Relaxed structures from a DFT study of interstitial C near the interface of SiO2 on 4H-SiC(11-20)

They can include metastable forms and reference structures, such as a clean host or a free molecule. Learned potentials proposed many of the starting structures, and made any amorphous part.

A periodic cell (C81H4O57Si106, charge +2), relaxed in r2SCAN:
248
Lattice="10.6618 0 0 0 10.0772 0 0.455 0.5969 26.1351" pbc="T T T"
C 8.112 2.119 0.515
Si 2.816 0.173 0.614
C 2.85 2.093 0.579
C 6.43 9.524 0.619
Si 8.13 0.221 0.708
Si 4.586 5.205 0.716
C 4.563 7.092 0.659
C 10.057 7.23 0.735
Si 6.356 7.628 0.658
C 1.093 9.527 0.748
Si 1.048 2.655 0.796
Si 6.339 2.732 0.758
C 0.946 4.547 0.79
C 6.35 4.603 0.806
Si 9.931 5.36 0.777
Si 1.183 7.675 0.881
Si 9.03 2.737 2.125
Si 0.133 0.182 2.224
Si 5.455 0.159 2.156
Si 3.712 2.681 2.179
C 3.695 4.565 2.238
C 7.278 7.114 2.22
Si 3.728 7.725 2.244
Si 9.053 7.779 2.227
C 3.68 9.627 2.192
C 9.023 9.667 2.224
C 5.472 2.047 2.252
C 0.13 2.066 2.275
C 9.035 4.628 2.262
Si 1.921 5.177 2.288
Si 7.257 5.23 2.298
C 1.991 7.048 2.371
Si 2.806 0.178 3.742
Si 8.13 0.204 3.749
C 2.8 2.07 3.736
C 8.138 2.095 3.712
C 6.36 9.623 3.721
Si 1.019 2.691 3.796
Si 6.356 2.691 3.772
C 1.022 4.572 3.82
C 6.353 4.58 3.808
Si 4.582 5.21 3.775
Si 9.915 5.221 3.797
C 4.615 7.108 3.775
C 9.92 7.123 3.78
Si 1.04 7.729 3.819
Si 6.383 7.739 3.757
C 1.032 9.618 3.763
Si 0.133 0.176 5.301
Si 5.464 0.174 5.275
C 0.128 2.066 5.327
C 5.463 2.066 5.308
Si 3.687 2.692 5.282
Si 9.017 2.702 5.275
C 3.688 4.581 5.316
C 9.019 4.587 5.325
Si 1.915 5.213 5.333
Si 7.243 5.216 5.325
C 1.923 7.106 5.349
C 7.253 7.111 5.308
Si 3.7 7.732 5.302
Si 9.024 7.741 5.306
C 3.689 9.62 5.291
C 9.014 9.631 5.294
Si 2.795 0.173 6.827
Si 8.122 0.178 6.826
C 2.791 2.068 6.83
C 8.121 2.071 6.823
Si 6.344 2.694 6.839
Si 4.576 5.213 6.845
Si 9.907 5.218 6.848
C 4.581 7.107 6.843
C 9.911 7.112 6.85
Si 6.355 7.734 6.834
C 1.017 9.622 6.849
C 6.347 9.622 6.829
Si 1.016 2.694 6.852
C 1.019 4.581 6.871
C 6.349 4.581 6.862
Si 1.025 7.734 6.861
C 5.447 2.067 8.386
C 10.778 2.069 8.402
Si 3.673 2.692 8.362
Si 9.005 2.697 8.354
C 3.681 4.579 8.389
C 9.012 4.583 8.387
Si 1.909 5.215 8.393
Si 7.237 5.215 8.383
C 1.911 7.109 8.402
C 7.241 7.109 8.38
Si 3.687 7.73 8.368
Si 9.015 7.734 8.372
C 3.676 9.618 8.377
C 9.006 9.622 8.373
Si 5.45 10.25 8.364
Si 10.782 10.253 8.38
C 2.774 2.061 9.903
C 8.099 2.065 9.892
Si 1.007 2.697 9.928
Si 6.324 2.693 9.918
C 1.016 4.582 9.942
C 6.346 4.58 9.931
Si 4.57 5.21 9.916
Si 9.906 5.219 9.905
C 4.576 7.102 9.904
C 9.91 7.108 9.916
Si 1.02 7.734 9.924
Si 6.35 7.732 9.904
C 1 9.625 9.934
C 6.331 9.622 9.917
Si 2.779 10.245 9.909
Si 8.108 10.246 9.896
Si 3.643 2.686 11.425
Si 8.986 2.701 11.387
Si 7.235 5.217 11.45
C 7.261 7.109 11.444
Si 3.688 7.716 11.426
Si 9.03 7.733 11.439
C 8.992 9.621 11.445
Si 5.422 10.252 11.447
C 5.418 2.069 11.48
C 10.75 2.081 11.509
C 3.676 4.565 11.464
C 9.016 4.583 11.452
Si 1.914 5.218 11.464
C 1.91 7.109 11.468
C 3.658 9.607 11.461
Si 10.766 10.254 11.466
C 2.705 2.031 12.932
C 8.059 2.048 12.918
C 4.627 7.041 12.907
Si 6.36 7.741 12.95
Si 1.004 2.739 13.026
Si 6.291 2.702 13.018
C 6.358 4.577 13.016
Si 4.574 5.167 12.998
Si 9.933 5.237 12.951
C 9.929 7.107 12.999
Si 1.056 7.74 13.017
C 0.974 9.625 13.024
C 6.284 9.636 12.991
Si 2.748 10.223 12.995
Si 8.062 10.216 12.959
C 1.055 4.621 13.054
Si 9.003 2.793 14.224
Si 3.54 2.602 14.449
Si 3.837 7.676 14.409
C 8.997 4.596 14.525
Si 7.231 5.309 14.497
C 2.048 7.201 14.549
C 7.234 7.159 14.509
Si 8.988 7.701 14.5
C 3.693 9.518 14.495
C 8.961 9.553 14.452
Si 10.676 10.174 14.531
C 5.336 2.039 14.579
C 3.702 4.501 14.59
Si 1.982 5.327 14.595
Si 5.422 10.214 14.584
C 10.615 2.014 14.671
H 8.45 9.861 15.367
H 2.826 2.087 15.636
O 7.924 2.023 15.714
O 4.743 7.258 15.744
O 0.938 5.001 15.817
O 9.699 6.947 15.826
O 3.03 9.478 15.819
O 6.189 9.473 15.842
O 5.379 2.683 15.907
O 6.42 4.953 15.867
Si 10.016 5.361 15.907
O 0.534 9.454 15.894
O 10.838 2.407 16.05
Si 4.933 4.301 16.011
Si 6.275 7.822 15.994
Si 1.767 8.392 15.995
C 8.218 2.268 16.822
Si 9.972 3.002 17.297
O 9.633 4.574 17.304
O 4.307 4.647 17.437
O 6.938 7.472 17.428
O 1.636 7.569 17.363
O 10.27 2.332 18.664
Si 7.149 8.123 18.924
Si 4.527 4.276 18.999
Si 1.726 7.76 18.975
O 8.601 8.864 18.952
O 5.842 9.064 19.107
O 3.914 2.824 19.246
O 3.301 8.034 19.212
O 6.11 4.264 19.296
O 0.614 8.883 19.354
O 3.709 10.433 19.615
O 3.784 5.327 19.942
O 1.416 6.428 19.853
Si 4.404 9.022 19.852
O 7.929 2.567 19.961
Si 9.819 9.172 20.006
Si 9.472 2.158 20.098
O 7.17 7.099 20.158
Si 3.299 1.741 20.253
O 1.704 1.96 20.35
O 9.659 0.628 20.457
Si 6.935 3.694 20.572
Si 2.49 5.694 20.842
O 10.192 3.147 21.119
O 7.754 4.882 21.269
O 9.703 8.365 21.384
O 4.626 8.637 21.401
Si 1.09 2.938 21.482
O 1.818 4.374 21.467
Si 7.168 6.346 21.597
O 5.936 3.137 21.681
O 3.77 1.818 21.786
O 3.019 6.64 22.043
O 5.652 6.332 22.169
Si 4.426 7.373 22.396
Si 5.055 2.214 22.658
O 8.103 6.981 22.749
Si 8.984 8.333 22.829
O 1.173 2.224 22.931
O 5.893 0.902 23.018
O 7.995 9.568 23.128
Si 7.202 0.65 23.932
O 8.082 2.018 23.921
O 4.442 7.911 23.912
O 4.575 2.982 23.985
O 10.143 8.275 23.963
O 10.075 3.732 24.051
Si 0.893 3.118 24.242
O 2.231 4.048 24.398
O 7.617 4.558 24.423
Si 8.661 3.293 24.736
Si 3.673 3.688 25.116
Si 3.978 8.364 25.379
Si 10.309 8.979 25.401
O 6.486 10.468 25.392
O 4.338 5.118 25.53
Si 7.787 5.794 25.494
O 7.469 7.421 25.465
O 0.974 9.966 25.533
O 3.884 10.003 25.479
O 9.158 10.118 25.52
O 0.764 2.449 25.703
H 6.02 2.884 25.732
O 9.398 5.647 25.671
O 2.488 7.756 25.7
H 1.932 5.535 26.054

A periodic cell (C81H4O57Si106, charge +2), relaxed in r2SCAN:
248
Lattice="10.6618 0 0 0 10.0772 0 0.455 0.5969 26.1351" pbc="T T T"
C 8.095 2.118 0.515
Si 2.801 0.17 0.605
C 2.818 2.087 0.577
C 6.409 9.523 0.604
Si 8.115 0.221 0.705
Si 4.561 5.195 0.704
C 4.542 7.084 0.653
C 10.04 7.225 0.743
Si 6.335 7.625 0.653
C 1.074 9.522 0.743
Si 1.013 2.641 0.755
Si 6.321 2.73 0.755
C 0.924 4.537 0.772
C 6.327 4.601 0.805
Si 9.909 5.355 0.773
Si 1.164 7.667 0.886
Si 9.01 2.734 2.124
Si 0.117 0.179 2.226
Si 5.443 0.161 2.152
Si 3.688 2.677 2.174
C 3.677 4.561 2.234
C 7.262 7.112 2.218
Si 3.715 7.72 2.24
Si 9.037 7.776 2.232
C 3.665 9.623 2.187
C 9.007 9.664 2.226
C 5.455 2.046 2.253
C 0.113 2.062 2.257
C 9.019 4.625 2.263
Si 1.9 5.169 2.278
Si 7.237 5.229 2.295
C 1.978 7.042 2.372
Si 2.8 0.177 3.744
C 2.79 2.068 3.738
C 8.128 2.095 3.718
C 6.35 9.623 3.719
Si 8.122 0.204 3.756
Si 1.006 2.688 3.787
Si 6.343 2.691 3.775
C 1.011 4.569 3.816
C 6.343 4.579 3.81
Si 4.568 5.208 3.773
Si 9.901 5.22 3.798
C 4.604 7.106 3.772
C 9.91 7.12 3.782
Si 1.032 7.726 3.824
Si 6.373 7.739 3.76
C 1.023 9.616 3.76
Si 0.131 0.178 5.309
Si 5.462 0.176 5.283
C 0.125 2.067 5.327
C 5.461 2.067 5.316
Si 3.68 2.693 5.287
Si 9.012 2.703 5.287
C 3.685 4.581 5.318
C 9.014 4.588 5.333
Si 1.908 5.212 5.335
Si 7.236 5.218 5.329
C 1.919 7.106 5.349
C 7.249 7.112 5.308
Si 3.698 7.732 5.307
Si 9.02 7.742 5.315
C 3.686 9.621 5.291
C 9.011 9.632 5.297
Si 2.799 0.177 6.838
Si 8.127 0.183 6.841
C 2.795 2.07 6.836
C 8.126 2.075 6.841
C 4.583 7.109 6.844
Si 6.358 7.737 6.843
C 1.02 9.624 6.85
C 6.351 9.624 6.831
Si 1.017 2.697 6.86
Si 6.347 2.697 6.851
C 1.022 4.583 6.876
C 6.352 4.584 6.869
Si 4.576 5.216 6.852
Si 9.908 5.22 6.86
C 9.913 7.115 6.853
Si 1.029 7.736 6.871
C 5.46 2.072 8.398
C 10.789 2.075 8.411
Si 3.682 2.697 8.374
Si 9.015 2.702 8.384
C 3.691 4.584 8.397
C 9.021 4.588 8.402
Si 1.916 5.219 8.406
Si 7.246 5.221 8.395
C 1.92 7.113 8.404
C 7.25 7.114 8.383
Si 3.696 7.735 8.38
Si 9.025 7.74 8.387
C 3.687 9.623 8.38
C 9.016 9.628 8.381
Si 5.462 10.256 8.379
Si 10.793 10.26 8.392
C 2.79 2.069 9.911
C 8.123 2.077 9.934
Si 6.348 2.701 9.935
C 6.362 4.587 9.943
Si 4.585 5.217 9.929
Si 9.92 5.224 9.928
C 4.592 7.109 9.908
C 9.924 7.116 9.921
Si 1.035 7.742 9.936
Si 6.367 7.739 9.916
C 1.017 9.633 9.935
C 6.35 9.628 9.922
Si 2.795 10.253 9.921
Si 8.125 10.26 9.919
Si 1.017 2.703 9.951
C 1.031 4.588 9.956
Si 3.673 2.694 11.436
C 7.28 7.118 11.449
Si 3.708 7.725 11.437
C 5.449 2.077 11.488
C 10.778 2.093 11.525
Si 9.008 2.708 11.467
C 3.7 4.574 11.475
C 9.036 4.592 11.476
Si 1.934 5.225 11.487
Si 7.258 5.224 11.469
C 1.933 7.116 11.47
Si 9.051 7.75 11.453
C 3.683 9.615 11.463
C 9.011 9.638 11.456
Si 5.446 10.261 11.46
Si 10.788 10.27 11.477
C 2.747 2.046 12.927
C 4.65 7.052 12.916
C 8.089 2.072 13.019
Si 6.332 2.706 13.031
C 6.38 4.583 13.036
Si 4.599 5.176 13.015
Si 9.958 5.251 12.98
C 9.955 7.13 12.997
Si 1.082 7.755 13.021
Si 6.386 7.752 12.961
C 1.009 9.629 13.012
C 6.311 9.644 12.996
Si 2.776 10.243 12.998
Si 8.087 10.252 12.985
Si 1.03 2.742 13.066
C 1.086 4.638 13.075
Si 3.868 7.686 14.426
Si 3.564 2.613 14.451
Si 8.991 2.747 14.469
C 9.039 4.629 14.527
Si 7.281 5.323 14.511
C 7.267 7.177 14.511
Si 9.013 7.755 14.493
C 3.723 9.538 14.504
C 8.99 9.594 14.459
Si 10.709 10.224 14.505
C 5.365 2.043 14.602
C 10.735 2.044 14.588
C 3.733 4.508 14.613
Si 2.004 5.338 14.627
C 2.077 7.22 14.557
Si 5.473 10.219 14.601
H 8.496 9.949 15.37
H 2.887 2.089 15.653
O 9.759 7.034 15.807
O 4.771 7.267 15.756
O 3.07 9.496 15.821
O 5.518 2.705 15.871
O 0.955 5.048 15.868
O 6.451 5.01 15.884
Si 10.04 5.438 15.878
O 0.572 9.505 15.87
O 6.217 9.468 15.857
O 8.471 2.303 15.993
O 0.38 2.385 16.015
Si 4.993 4.303 16.017
Si 6.31 7.821 16.005
Si 1.783 8.431 15.989
Si 9.73 2.565 16.998
O 4.353 4.602 17.445
O 6.976 7.456 17.437
O 1.638 7.619 17.361
C 9.526 4.485 17.47
O 9.703 1.835 18.393
O 9.093 4.87 18.506
Si 7.182 8.075 18.947
Si 4.554 4.26 19.014
Si 1.736 7.779 18.972
O 8.627 8.823 19
O 5.873 9.01 19.14
O 3.313 8.027 19.211
O 3.951 2.812 19.292
O 6.13 4.265 19.345
O 0.637 8.897 19.397
O 3.769 10.421 19.614
O 1.411 6.432 19.819
O 3.78 5.327 19.915
Si 4.427 8.995 19.859
Si 9.31 2.009 19.978
O 7.766 2.398 20.144
Si 9.837 9.14 20.055
O 7.194 7.034 20.173
Si 3.301 1.71 20.25
O 1.701 1.914 20.251
O 9.659 0.577 20.582
Si 6.882 3.65 20.646
O 10.177 3.141 20.718
Si 2.473 5.674 20.799
Si 1.003 2.926 21.304
O 7.736 4.814 21.349
O 1.763 4.348 21.367
O 9.722 8.29 21.412
O 4.608 8.607 21.414
Si 7.164 6.296 21.617
O 5.797 3.199 21.73
O 3.7 1.757 21.812
O 3.001 6.588 22.032
O 5.641 6.305 22.18
Si 4.404 7.332 22.389
Si 4.991 2.179 22.666
O 1.01 2.273 22.794
O 8.083 6.952 22.779
Si 8.974 8.297 22.838
O 5.892 0.893 22.984
O 7.994 9.544 23.134
Si 7.191 0.638 23.908
O 8.072 2.006 23.921
O 4.405 7.875 23.909
O 4.537 2.892 24.034
O 10.033 3.765 24.038
O 10.126 8.247 23.984
Si 0.851 3.124 24.156
O 2.215 4.016 24.334
O 7.58 4.549 24.431
Si 8.635 3.293 24.726
Si 3.635 3.668 25.105
Si 3.955 8.351 25.369
Si 10.289 8.966 25.407
O 6.475 10.461 25.377
O 4.309 5.097 25.523
Si 7.76 5.793 25.487
O 7.445 7.42 25.464
O 0.959 9.959 25.539
O 3.862 9.992 25.472
O 9.152 10.115 25.527
O 0.75 2.45 25.634
H 6.005 2.874 25.733
O 9.37 5.652 25.672
O 2.463 7.749 25.704
H 1.904 5.53 26.034

A periodic cell (C81H4O57Si106, charge +2), relaxed in r2SCAN:
248
Lattice="10.6618 0 0 0 10.0772 0 0.455 0.5969 26.1351" pbc="T T T"
C 8.093 2.122 0.522
Si 2.793 0.172 0.626
C 2.819 2.091 0.586
C 6.406 9.53 0.612
Si 8.108 0.222 0.708
Si 4.562 5.202 0.72
C 4.544 7.091 0.665
C 10.041 7.23 0.738
Si 6.335 7.634 0.66
Si 1.014 2.644 0.77
Si 6.32 2.733 0.769
C 0.925 4.54 0.78
C 6.326 4.605 0.816
Si 9.913 5.361 0.78
C 1.077 9.523 0.759
Si 1.167 7.678 0.885
Si 9.014 2.737 2.132
Si 0.116 0.179 2.223
Si 5.439 0.158 2.161
Si 3.692 2.678 2.186
C 3.677 4.561 2.245
C 7.261 7.116 2.224
Si 9.038 7.779 2.229
C 3.665 9.626 2.204
C 9.004 9.666 2.23
C 5.455 2.045 2.264
C 0.114 2.063 2.267
C 9.019 4.627 2.269
Si 1.904 5.171 2.286
Si 7.241 5.231 2.304
Si 3.71 7.722 2.252
C 1.974 7.041 2.374
C 8.129 2.093 3.727
C 6.35 9.621 3.731
Si 2.793 0.173 3.751
Si 8.12 0.2 3.756
C 2.789 2.065 3.751
Si 1.007 2.685 3.795
Si 6.346 2.687 3.783
C 1.01 4.566 3.823
C 6.342 4.577 3.817
Si 4.571 5.204 3.781
Si 9.903 5.218 3.802
C 4.603 7.104 3.782
C 9.907 7.119 3.787
Si 1.027 7.724 3.821
Si 6.371 7.737 3.762
C 1.02 9.614 3.771
Si 0.128 0.17 5.308
Si 5.459 0.169 5.284
C 0.125 2.061 5.338
C 5.46 2.061 5.327
Si 3.681 2.685 5.297
Si 9.014 2.695 5.29
C 3.681 4.575 5.327
C 9.013 4.582 5.337
Si 1.907 5.205 5.335
Si 7.237 5.21 5.331
C 7.246 7.106 5.318
Si 3.692 7.726 5.308
Si 9.017 7.736 5.313
C 3.683 9.615 5.305
C 9.008 9.627 5.308
C 1.915 7.101 5.354
Si 2.794 0.167 6.841
Si 8.125 0.171 6.84
Si 6.353 7.726 6.841
C 6.348 9.614 6.844
C 2.795 2.061 6.859
C 8.125 2.065 6.851
Si 1.017 2.686 6.865
Si 6.348 2.685 6.856
C 1.018 4.573 6.881
C 6.348 4.574 6.874
Si 4.574 5.204 6.852
Si 9.905 5.208 6.858
C 4.579 7.099 6.854
C 9.908 7.105 6.862
Si 1.022 7.727 6.866
C 1.017 9.615 6.862
C 5.46 2.056 8.416
C 10.792 2.062 8.426
Si 3.682 2.681 8.392
Si 9.016 2.686 8.384
C 3.684 4.568 8.405
C 9.017 4.573 8.403
Si 1.909 5.204 8.4
Si 7.242 5.203 8.389
C 1.914 7.099 8.411
C 7.245 7.098 8.393
Si 3.688 7.722 8.374
Si 9.02 7.725 8.385
C 3.682 9.61 8.4
C 9.013 9.613 8.394
Si 5.459 10.239 8.378
Si 10.79 10.245 8.391
C 8.13 2.056 9.947
Si 6.354 2.679 9.937
C 6.352 4.565 9.944
Si 4.577 5.196 9.922
Si 9.911 5.201 9.92
C 4.585 7.092 9.917
C 9.917 7.096 9.935
Si 1.026 7.724 9.929
Si 6.362 7.717 9.913
C 1.013 9.615 9.949
C 6.348 9.607 9.936
Si 2.788 10.238 9.929
Si 8.128 10.238 9.921
C 2.793 2.052 9.957
Si 1.019 2.686 9.959
C 1.023 4.571 9.956
Si 3.691 7.714 11.42
C 5.452 2.047 11.516
Si 3.678 2.672 11.48
Si 9.024 2.679 11.468
C 3.68 4.55 11.479
C 9.027 4.564 11.472
Si 1.911 5.205 11.475
Si 7.255 5.188 11.452
C 1.921 7.099 11.48
C 7.277 7.083 11.46
Si 9.049 7.723 11.46
C 3.676 9.605 11.498
C 9.013 9.61 11.473
Si 5.446 10.232 11.454
Si 10.791 10.251 11.479
C 10.804 2.072 11.551
C 4.648 7.025 12.907
C 8.097 2.022 13.022
Si 6.379 2.677 12.998
C 6.356 4.541 13.024
Si 4.583 5.157 12.976
Si 9.922 5.217 12.979
C 9.941 7.101 13.024
Si 1.052 7.75 13.008
Si 6.39 7.699 12.958
C 1.003 9.624 13.032
C 6.325 9.591 12.996
Si 2.769 10.233 13.037
Si 8.109 10.201 13
C 2.82 2.059 13.071
Si 1.04 2.716 13.105
C 1.054 4.612 13.056
Si 3.79 7.643 14.348
Si 8.998 2.713 14.46
C 9.011 4.589 14.509
Si 7.257 5.227 14.51
C 7.247 7.099 14.536
C 3.718 9.469 14.541
C 8.987 9.531 14.503
Si 5.45 10.081 14.538
Si 10.7 10.209 14.531
C 10.733 2.026 14.61
Si 3.604 2.713 14.615
C 3.681 4.609 14.624
Si 1.902 5.341 14.575
C 2.037 7.208 14.555
Si 9.023 7.673 14.55
C 5.468 1.965 14.655
H 8.512 9.918 15.412
O 6.288 4.824 15.809
O 0.93 5.046 15.836
O 4.765 6.998 15.772
H 3.006 2.192 15.859
C 5.822 2.156 15.947
O 9.681 6.907 15.886
O 3.125 9.386 15.888
O 6.125 9.363 15.859
O 0.603 9.497 15.886
O 8.47 2.305 15.978
O 0.352 2.418 16.013
Si 4.726 5.248 16.012
Si 9.985 5.294 15.956
Si 6.375 7.757 16.02
Si 1.768 8.389 16.019
Si 9.703 2.771 16.983
O 5.95 2.209 17.078
O 9.58 4.393 17.245
O 1.613 7.571 17.382
O 4.241 4.914 17.476
O 6.932 7.394 17.471
O 9.713 2.018 18.363
Si 4.477 4.414 19.024
Si 1.664 7.837 18.993
Si 7.13 8.111 18.968
O 8.554 8.882 18.961
O 5.803 9.023 19.078
O 3.845 2.96 19.202
O 3.225 8.175 19.204
O 6.055 4.374 19.319
O 0.547 8.957 19.329
O 3.833 0.483 19.593
Si 9.287 2.123 19.93
O 1.363 6.53 19.897
Si 4.381 9.088 19.857
O 7.737 2.519 20.041
O 3.734 5.447 19.979
Si 9.764 9.222 20.024
Si 3.281 1.833 20.215
O 1.677 1.986 20.243
O 7.155 7.106 20.2
O 9.586 0.665 20.505
Si 6.844 3.735 20.6
O 10.145 3.209 20.747
Si 2.418 5.757 20.872
Si 0.973 2.978 21.321
O 7.713 4.885 21.303
O 1.728 4.407 21.395
O 9.666 8.384 21.384
O 4.572 8.661 21.395
Si 7.141 6.351 21.64
O 5.795 3.255 21.699
O 3.694 1.885 21.77
O 2.964 6.667 22.093
O 5.614 6.365 22.183
Si 4.385 7.401 22.408
Si 4.989 2.247 22.655
O 1.003 2.297 22.793
O 8.087 6.992 22.774
Si 8.957 8.354 22.839
O 5.871 0.948 22.969
O 7.951 9.578 23.129
Si 7.159 0.673 23.917
O 8.053 2.032 23.922
O 4.426 7.946 23.916
O 4.544 2.947 24.024
O 10.029 3.768 24.045
O 10.122 8.295 23.961
Si 0.846 3.131 24.173
O 2.213 4.02 24.34
O 7.579 4.568 24.433
Si 8.629 3.306 24.742
Si 3.632 3.683 25.122
Si 3.959 8.372 25.391
Si 10.296 8.989 25.405
O 6.457 10.478 25.38
O 4.302 5.114 25.536
Si 7.759 5.8 25.504
O 7.443 7.425 25.469
O 0.964 9.962 25.531
O 3.867 10.009 25.491
O 9.142 10.123 25.524
O 0.749 2.456 25.645
H 5.999 2.885 25.747
O 9.369 5.652 25.68
O 2.473 7.753 25.705
H 1.908 5.534 26.046

A periodic cell (C81H4O57Si106, charge +2), relaxed in HSE06:
248
Lattice="10.6618 0 0 0 10.0772 0 0.455 0.5969 26.1351" pbc="T T T"
C 8.099 2.121 0.542
Si 2.795 0.165 0.639
C 2.827 2.086 0.596
C 6.409 9.529 0.618
Si 8.112 0.218 0.725
Si 4.569 5.199 0.738
C 4.549 7.087 0.673
C 10.048 7.227 0.749
Si 6.341 7.629 0.674
Si 1.024 2.643 0.779
Si 6.327 2.733 0.785
C 0.933 4.538 0.795
C 6.331 4.602 0.839
Si 9.921 5.358 0.8
C 1.075 9.52 0.762
Si 1.173 7.676 0.899
Si 9.02 2.733 2.145
Si 0.123 0.175 2.231
Si 5.446 0.152 2.168
Si 3.698 2.673 2.194
C 7.27 7.113 2.235
Si 9.045 7.776 2.239
C 3.671 9.622 2.211
C 9.011 9.663 2.241
C 5.46 2.039 2.274
C 0.119 2.059 2.274
C 3.683 4.556 2.257
C 9.025 4.624 2.284
Si 1.911 5.166 2.298
Si 7.249 5.229 2.32
Si 3.717 7.718 2.258
C 1.983 7.036 2.384
C 8.134 2.089 3.733
C 6.356 9.618 3.736
Si 2.799 0.17 3.755
Si 8.126 0.197 3.763
C 2.794 2.061 3.756
Si 1.013 2.682 3.799
Si 6.352 2.683 3.789
C 1.016 4.563 3.831
C 6.348 4.573 3.827
Si 4.578 5.201 3.788
Si 9.912 5.215 3.811
C 4.612 7.101 3.786
C 9.916 7.116 3.792
Si 1.035 7.722 3.827
Si 6.379 7.734 3.769
C 1.027 9.611 3.775
Si 0.134 0.168 5.308
Si 5.465 0.166 5.285
C 0.13 2.057 5.339
C 5.464 2.058 5.33
Si 3.687 2.682 5.298
Si 9.019 2.692 5.292
C 3.688 4.572 5.329
C 9.019 4.579 5.341
Si 1.915 5.203 5.338
Si 7.245 5.207 5.335
C 7.256 7.103 5.319
Si 3.7 7.723 5.308
Si 9.025 7.734 5.315
C 3.69 9.612 5.306
C 9.015 9.624 5.309
C 1.925 7.098 5.357
Si 2.801 0.165 6.838
Si 8.13 0.17 6.837
C 8.13 2.063 6.849
Si 6.361 7.724 6.839
C 6.355 9.612 6.84
C 2.8 2.059 6.856
Si 1.023 2.684 6.863
Si 6.354 2.683 6.854
C 1.025 4.571 6.879
C 6.354 4.571 6.874
Si 4.582 5.202 6.85
Si 9.914 5.207 6.856
C 4.588 7.097 6.851
C 9.918 7.103 6.86
Si 1.031 7.725 6.864
C 1.024 9.613 6.859
C 5.465 2.055 8.41
C 10.797 2.06 8.42
Si 3.688 2.68 8.386
Si 9.022 2.685 8.378
C 3.691 4.567 8.399
C 9.024 4.572 8.398
Si 1.918 5.203 8.395
Si 7.251 5.202 8.384
C 1.924 7.098 8.405
C 7.255 7.097 8.387
Si 3.697 7.721 8.367
Si 9.029 7.724 8.378
C 3.69 9.61 8.393
C 9.02 9.613 8.387
Si 5.465 10.239 8.37
Si 10.796 10.245 8.384
C 2.798 2.052 9.947
C 8.135 2.056 9.937
Si 1.025 2.685 9.949
Si 6.36 2.679 9.928
C 1.031 4.571 9.946
C 6.359 4.565 9.934
Si 4.585 5.196 9.912
Si 9.92 5.202 9.91
C 4.595 7.092 9.906
C 9.927 7.095 9.924
Si 1.034 7.725 9.919
Si 6.37 7.717 9.902
C 1.02 9.615 9.937
C 6.355 9.607 9.923
Si 2.794 10.238 9.918
Si 8.134 10.239 9.909
Si 7.263 5.189 11.438
C 7.288 7.084 11.445
Si 3.699 7.715 11.405
Si 9.059 7.724 11.445
Si 5.452 10.234 11.436
C 5.457 2.049 11.502
C 10.81 2.073 11.537
Si 3.684 2.673 11.466
Si 9.031 2.679 11.454
C 3.688 4.551 11.464
C 9.034 4.564 11.457
Si 1.92 5.206 11.461
C 1.932 7.1 11.466
C 3.683 9.607 11.483
C 9.021 9.611 11.456
Si 10.797 10.253 11.463
C 4.66 7.027 12.887
Si 6.399 7.703 12.938
C 8.104 2.024 13.005
Si 6.385 2.678 12.982
C 6.364 4.543 13.006
C 1.062 4.613 13.038
Si 4.592 5.16 12.958
Si 9.932 5.22 12.959
C 9.952 7.103 13.004
Si 1.062 7.753 12.991
C 1.011 9.628 13.011
C 6.332 9.593 12.973
Si 2.777 10.235 13.017
Si 8.115 10.203 12.979
C 2.826 2.061 13.053
Si 1.046 2.717 13.086
Si 3.8 7.646 14.324
Si 9.009 2.719 14.438
C 9.019 4.594 14.484
Si 7.265 5.235 14.486
C 7.255 7.105 14.515
C 2.047 7.214 14.537
Si 9.031 7.676 14.525
C 3.718 9.473 14.523
C 8.993 9.534 14.479
Si 5.451 10.085 14.508
Si 10.706 10.214 14.505
C 5.473 1.968 14.627
C 10.743 2.033 14.595
Si 3.617 2.72 14.59
C 3.691 4.617 14.601
Si 1.912 5.348 14.551
H 8.519 9.92 15.388
O 4.774 7.005 15.747
H 3.022 2.206 15.839
O 6.295 4.835 15.782
O 0.939 5.058 15.809
O 3.127 9.399 15.848
O 6.127 9.37 15.826
C 5.831 2.154 15.921
Si 9.995 5.303 15.925
O 9.686 6.911 15.858
O 0.608 9.501 15.856
O 8.488 2.315 15.957
O 0.36 2.43 15.976
Si 4.737 5.258 15.988
Si 6.38 7.768 15.996
Si 1.777 8.402 15.996
O 5.968 2.205 17.043
Si 9.721 2.788 16.954
O 9.594 4.406 17.213
O 1.629 7.605 17.369
O 4.26 4.919 17.452
O 6.93 7.423 17.452
O 9.742 2.05 18.341
Si 4.473 4.435 19.007
Si 1.65 7.864 18.981
Si 7.118 8.127 18.954
O 8.535 8.905 18.962
O 5.784 9.021 19.073
O 3.841 2.985 19.195
O 3.198 8.223 19.221
O 6.043 4.393 19.327
O 0.519 8.968 19.308
O 3.859 0.518 19.598
Si 9.303 2.156 19.902
O 3.718 5.476 19.939
O 1.354 6.555 19.88
Si 4.372 9.113 19.863
O 7.759 2.57 20.003
Si 9.748 9.247 20.015
Si 3.297 1.861 20.22
O 7.153 7.116 20.178
O 1.694 2.005 20.258
O 9.577 0.695 20.473
Si 6.854 3.759 20.593
O 10.162 3.227 20.733
Si 2.414 5.784 20.848
Si 0.984 3.005 21.32
O 7.709 4.915 21.297
O 1.732 4.436 21.38
O 9.667 8.435 21.39
O 4.562 8.691 21.401
Si 7.139 6.382 21.625
O 5.837 3.25 21.704
O 3.719 1.919 21.769
O 2.967 6.688 22.068
O 5.615 6.402 22.169
Si 4.378 7.424 22.403
Si 5.009 2.267 22.664
O 1.012 2.336 22.795
O 8.085 7.026 22.753
Si 8.959 8.382 22.843
O 5.878 0.967 23.001
O 7.955 9.599 23.15
Si 7.166 0.688 23.945
O 4.406 7.946 23.919
O 8.063 2.038 23.957
O 4.552 2.973 24.025
O 10.12 8.308 23.969
O 10.035 3.772 24.071
Si 0.855 3.146 24.186
O 2.221 4.03 24.364
O 7.589 4.567 24.462
Si 8.64 3.311 24.774
Si 3.641 3.686 25.136
Si 3.958 8.368 25.401
Si 10.299 8.989 25.419
O 6.47 10.483 25.405
Si 7.768 5.795 25.534
O 7.448 7.414 25.49
O 3.87 10.001 25.507
O 9.146 10.118 25.545
O 4.309 5.111 25.559
O 0.965 9.959 25.556
O 0.763 2.458 25.652
O 9.375 5.644 25.707
O 2.475 7.752 25.721
H 6.004 2.892 25.759
H 1.913 5.535 26.06
